Relaxed structures from a DFT study of LiNbO3 (R3c); LiNbO3-type structure, in tension along [10-10]

They can include metastable forms, forms that only their symmetry keeps from distorting, and reference structures, such as a clean host or a free molecule. Many lattices were held, and may come from another functional.

The crystal (LiNbO3), relaxed in r2SCAN with its tensile strain held at 1% and its other strains free:
{"group": "Cc", "cell": {"a": 8.985, "b": 5.123, "c": 5.498, "beta": 122.86}, "sites": [["Li", "4a", 0.4681, 0.2486, 0.1545], ["Nb", "4a", 0.2485, 0.2484, 0.5], ["O", "4a", 0.0158, 0.123, 0.3097], ["O", "4a", 0.2102, 0.4293, 0.8102], ["O", "4a", 0.3364, 0.0546, 0.3125]]}

The crystal (LiNbO3), relaxed in r2SCAN with its tensile strain held at 2.5% and its other strains free:
{"group": "Cc", "cell": {"a": 9.119, "b": 5.106, "c": 5.501, "beta": 123.14}, "sites": [["Li", "4a", 0.4683, 0.2469, 0.1556], ["Nb", "4a", 0.2462, 0.2462, 0.4997], ["O", "4a", 0.0169, 0.1237, 0.3078], ["O", "4a", 0.2116, 0.4303, 0.8093], ["O", "4a", 0.3359, 0.0526, 0.3145]]}

The crystal (LiNbO3), relaxed in r2SCAN with its tensile strain held at 5% and its other strains free:
{"group": "Cc", "cell": {"a": 9.341, "b": 5.081, "c": 5.502, "beta": 123.5}, "sites": [["Li", "4a", 0.468, 0.244, 0.1567], ["Nb", "4a", 0.2426, 0.2425, 0.4994], ["O", "4a", 0.0191, 0.124, 0.3056], ["O", "4a", 0.2139, 0.4328, 0.8074], ["O", "4a", 0.3354, 0.0491, 0.3179]]}

The crystal (LiNbO3), relaxed in r2SCAN with its tensile strain held at 7.5% and its other strains free:
{"group": "Cc", "cell": {"a": 9.564, "b": 5.057, "c": 5.497, "beta": 123.65}, "sites": [["Li", "4a", 0.4665, 0.2412, 0.1581], ["Nb", "4a", 0.2392, 0.2389, 0.4992], ["O", "4a", 0.022, 0.1231, 0.3041], ["O", "4a", 0.2162, 0.4356, 0.8052], ["O", "4a", 0.335, 0.0462, 0.3204]]}

The crystal (LiNbO3), relaxed in r2SCAN with its tensile strain held at 10% and its other strains free:
{"group": "Cc", "cell": {"a": 9.786, "b": 5.051, "c": 5.485, "beta": 123.64}, "sites": [["Li", "4a", 0.0421, 0.2451, 0.8416], ["Nb", "4a", 0.2628, 0.2356, 0.5004], ["O", "4a", 0.1648, 0.0434, 0.6784], ["O", "4a", 0.2777, 0.4395, 0.1949], ["O", "4a", 0.4736, 0.1223, 0.6976]]}

The crystal (LiNbO3), relaxed in r2SCAN with its tensile strain held at 12.5% and its other strains free:
{"group": "Cc", "cell": {"a": 9.985, "b": 5.083, "c": 5.458, "beta": 122.99}, "sites": [["Li", "4a", 0.4413, 0.2412, 0.2279], ["Nb", "4a", 0.2367, 0.2672, 0.4726], ["O", "4a", 0.0323, 0.374, 0.2619], ["O", "4a", 0.2347, 0.0546, 0.1601], ["O", "4a", 0.3341, 0.4593, 0.8485]]}

The crystal (LiNbO3), relaxed in r2SCAN with its tensile strain held at 11.25% and its other strains free:
{"group": "Cc", "cell": {"a": 9.897, "b": 5.076, "c": 5.464, "beta": 123.27}, "sites": [["Li", "4a", 0.0539, 0.2552, 0.8455], ["Nb", "4a", 0.2627, 0.2341, 0.4994], ["O", "4a", 0.1656, 0.0424, 0.6808], ["O", "4a", 0.2688, 0.4425, 0.1904], ["O", "4a", 0.47, 0.1258, 0.697]]}

The crystal (LiNbO3), relaxed in r2SCAN with its tensile strain held at 10.63% and its other strains free:
{"group": "Cc", "cell": {"a": 9.842, "b": 5.069, "c": 5.467, "beta": 123.26}, "sites": [["Li", "4a", 0.0503, 0.2526, 0.8462], ["Nb", "4a", 0.2626, 0.2348, 0.4993], ["O", "4a", 0.1655, 0.0437, 0.6812], ["O", "4a", 0.2711, 0.4407, 0.1903], ["O", "4a", 0.4714, 0.1257, 0.696]]}

The crystal (LiNbO3), relaxed in r2SCAN with its tensile strain held at 10.32% and its other strains free:
{"group": "Cc", "cell": {"a": 9.814, "b": 5.062, "c": 5.474, "beta": 123.36}, "sites": [["Li", "4a", 0.0469, 0.2495, 0.8449], ["Nb", "4a", 0.2627, 0.2352, 0.4996], ["O", "4a", 0.1653, 0.0438, 0.6804], ["O", "4a", 0.2737, 0.44, 0.1918], ["O", "4a", 0.4724, 0.1247, 0.6962]]}

The crystal (LiNbO3), relaxed in r2SCAN with its tensile strain held at 8.75% and its other strains free:
{"group": "Cc", "cell": {"a": 9.675, "b": 5.054, "c": 5.486, "beta": 123.55}, "sites": [["Li", "4a", 0.4614, 0.2438, 0.1566], ["Nb", "4a", 0.2381, 0.2371, 0.4998], ["O", "4a", 0.0243, 0.1234, 0.3041], ["O", "4a", 0.2201, 0.4372, 0.8062], ["O", "4a", 0.3351, 0.0453, 0.3202]]}

The crystal (LiNbO3), relaxed in PBEsol with its tensile strain held at 1% and its other strains free:
{"group": "Cc", "cell": {"a": 8.984, "b": 5.123, "c": 5.483, "beta": 122.98}, "sites": [["Li", "4a", 0.4689, 0.249, 0.1562], ["Nb", "4a", 0.2492, 0.2485, 0.5023], ["O", "4a", 0.015, 0.1253, 0.3085], ["O", "4a", 0.2109, 0.43, 0.8091], ["O", "4a", 0.335, 0.0536, 0.311]]}

The crystal (LiNbO3), relaxed in PBEsol with its tensile strain held at 2.5% and its other strains free:
{"group": "Cc", "cell": {"a": 9.117, "b": 5.105, "c": 5.486, "beta": 123.29}, "sites": [["Li", "4a", 0.4691, 0.247, 0.1574], ["Nb", "4a", 0.2469, 0.2462, 0.5019], ["O", "4a", 0.0159, 0.126, 0.3064], ["O", "4a", 0.2123, 0.431, 0.8081], ["O", "4a", 0.3347, 0.0518, 0.3131]]}

The crystal (LiNbO3), relaxed in PBEsol with its tensile strain held at 5% and its other strains free:
{"group": "Cc", "cell": {"a": 9.339, "b": 5.08, "c": 5.49, "beta": 123.75}, "sites": [["Li", "4a", 0.4689, 0.2438, 0.1595], ["Nb", "4a", 0.2435, 0.2427, 0.5015], ["O", "4a", 0.0178, 0.1269, 0.3034], ["O", "4a", 0.2146, 0.4334, 0.8061], ["O", "4a", 0.3342, 0.0487, 0.3164]]}

The crystal (LiNbO3), relaxed in PBEsol with its tensile strain held at 7.5% and its other strains free:
{"group": "Cc", "cell": {"a": 9.562, "b": 5.054, "c": 5.489, "beta": 123.96}, "sites": [["Li", "4a", 0.4672, 0.2419, 0.161], ["Nb", "4a", 0.24, 0.239, 0.501], ["O", "4a", 0.0207, 0.1254, 0.3021], ["O", "4a", 0.2168, 0.4369, 0.8033], ["O", "4a", 0.3344, 0.0457, 0.3196]]}

The crystal (LiNbO3), relaxed in PBEsol with its tensile strain held at 10% and its other strains free:
{"group": "Cc", "cell": {"a": 9.784, "b": 5.063, "c": 5.467, "beta": 123.78}, "sites": [["Li", "4a", 0.0463, 0.2508, 0.8421], ["Nb", "4a", 0.2616, 0.2355, 0.4974], ["O", "4a", 0.1657, 0.044, 0.6817], ["O", "4a", 0.273, 0.4413, 0.1935], ["O", "4a", 0.4744, 0.1277, 0.6984]]}

The crystal (LiNbO3), relaxed in PBEsol with its tensile strain held at 12.5% and its other strains free:
{"group": "Cc", "cell": {"a": 9.943, "b": 5.083, "c": 5.444, "beta": 122.79}, "sites": [["Li", "4a", 0.4412, 0.2396, 0.2258], ["Nb", "4a", 0.2372, 0.2672, 0.4722], ["O", "4a", 0.0312, 0.3705, 0.2605], ["O", "4a", 0.2363, 0.0531, 0.1639], ["O", "4a", 0.3332, 0.4587, 0.8487]]}

The crystal (LiNbO3), relaxed in PBEsol with its tensile strain held at 8.75% and its other strains free:
{"group": "Cc", "cell": {"a": 9.673, "b": 5.054, "c": 5.479, "beta": 123.89}, "sites": [["Li", "4a", 0.4617, 0.2453, 0.1591], ["Nb", "4a", 0.239, 0.2373, 0.5015], ["O", "4a", 0.0229, 0.1266, 0.3019], ["O", "4a", 0.2212, 0.4383, 0.8053], ["O", "4a", 0.3343, 0.0451, 0.3193]]}

The crystal (LiNbO3), relaxed in RPBE with its tensile strain held at 1% and its other strains free:
{"group": "Cc", "cell": {"a": 9.185, "b": 5.232, "c": 5.608, "beta": 122.66}, "sites": [["Li", "4a", 0.4672, 0.2483, 0.1527], ["Nb", "4a", 0.2466, 0.2479, 0.4961], ["O", "4a", 0.0187, 0.1295, 0.3115], ["O", "4a", 0.2137, 0.4355, 0.812], ["O", "4a", 0.3328, 0.0524, 0.3148]]}

The crystal (LiNbO3), relaxed in RPBE with its tensile strain held at 2.5% and its other strains free:
{"group": "Cc", "cell": {"a": 9.321, "b": 5.209, "c": 5.59, "beta": 122.52}, "sites": [["Li", "4a", 0.4659, 0.2457, 0.1532], ["Nb", "4a", 0.2434, 0.2448, 0.4961], ["O", "4a", 0.021, 0.1282, 0.3099], ["O", "4a", 0.2155, 0.4373, 0.8102], ["O", "4a", 0.3332, 0.0489, 0.3175]]}

The crystal (LiNbO3), relaxed in RPBE with its tensile strain held at 5% and its other strains free:
{"group": "Cc", "cell": {"a": 9.549, "b": 5.179, "c": 5.559, "beta": 122.06}, "sites": [["Li", "4a", 0.4597, 0.2462, 0.1507], ["Nb", "4a", 0.2394, 0.2399, 0.497], ["O", "4a", 0.0258, 0.1258, 0.3098], ["O", "4a", 0.2203, 0.4403, 0.8094], ["O", "4a", 0.3338, 0.0446, 0.3201]]}

The crystal (LiNbO3), relaxed in RPBE with its tensile strain held at 7.5% and its other strains free:
{"group": "Cc", "cell": {"a": 9.776, "b": 5.184, "c": 5.514, "beta": 120.94}, "sites": [["Li", "4a", 0.0562, 0.2579, 0.8588], ["Nb", "4a", 0.2626, 0.2353, 0.4998], ["O", "4a", 0.1668, 0.0418, 0.6826], ["O", "4a", 0.2678, 0.4454, 0.1861], ["O", "4a", 0.4675, 0.1274, 0.6856]]}

The crystal (LiNbO3), relaxed in RPBE with its tensile strain held at 3.75% and its other strains free:
{"group": "Cc", "cell": {"a": 9.435, "b": 5.191, "c": 5.575, "beta": 122.36}, "sites": [["Li", "4a", 0.4639, 0.245, 0.1527], ["Nb", "4a", 0.2412, 0.2423, 0.4964], ["O", "4a", 0.0231, 0.1269, 0.3094], ["O", "4a", 0.2173, 0.4386, 0.8094], ["O", "4a", 0.3335, 0.0466, 0.3191]]}

The crystal (LiNbO3), relaxed in RPBE with its tensile strain held at 4.37% and its other strains free:
{"group": "Cc", "cell": {"a": 9.492, "b": 5.184, "c": 5.567, "beta": 122.23}, "sites": [["Li", "4a", 0.4621, 0.2454, 0.1518], ["Nb", "4a", 0.2403, 0.2411, 0.4967], ["O", "4a", 0.0244, 0.1264, 0.3095], ["O", "4a", 0.2187, 0.4394, 0.8094], ["O", "4a", 0.3336, 0.0456, 0.3196]]}

The crystal (LiNbO3), relaxed in RPBE with its tensile strain held at 6.25% and its other strains free:
{"group": "Cc", "cell": {"a": 9.663, "b": 5.182, "c": 5.534, "beta": 121.53}, "sites": [["Li", "4a", 0.4508, 0.2525, 0.1453], ["Nb", "4a", 0.2384, 0.2375, 0.4987], ["O", "4a", 0.0292, 0.127, 0.3116], ["O", "4a", 0.2269, 0.4427, 0.8123], ["O", "4a", 0.3337, 0.043, 0.3191]]}

The crystal (LiNbO3), relaxed in RPBE with its tensile strain held at 5.63% and its other strains free:
{"group": "Cc", "cell": {"a": 9.606, "b": 5.179, "c": 5.546, "beta": 121.83}, "sites": [["Li", "4a", 0.4556, 0.249, 0.148], ["Nb", "4a", 0.2388, 0.2387, 0.498], ["O", "4a", 0.0274, 0.1264, 0.3105], ["O", "4a", 0.2235, 0.4412, 0.8109], ["O", "4a", 0.3337, 0.0439, 0.3195]]}

The crystal (LiNbO3), relaxed in RPBE with its tensile strain held at 5.28% and its other strains free:
{"group": "Cc", "cell": {"a": 9.574, "b": 5.178, "c": 5.551, "beta": 121.96}, "sites": [["Li", "4a", 0.458, 0.2474, 0.1494], ["Nb", "4a", 0.2391, 0.2393, 0.4976], ["O", "4a", 0.0264, 0.1262, 0.3102], ["O", "4a", 0.2217, 0.4405, 0.8102], ["O", "4a", 0.3337, 0.0445, 0.3196]]}
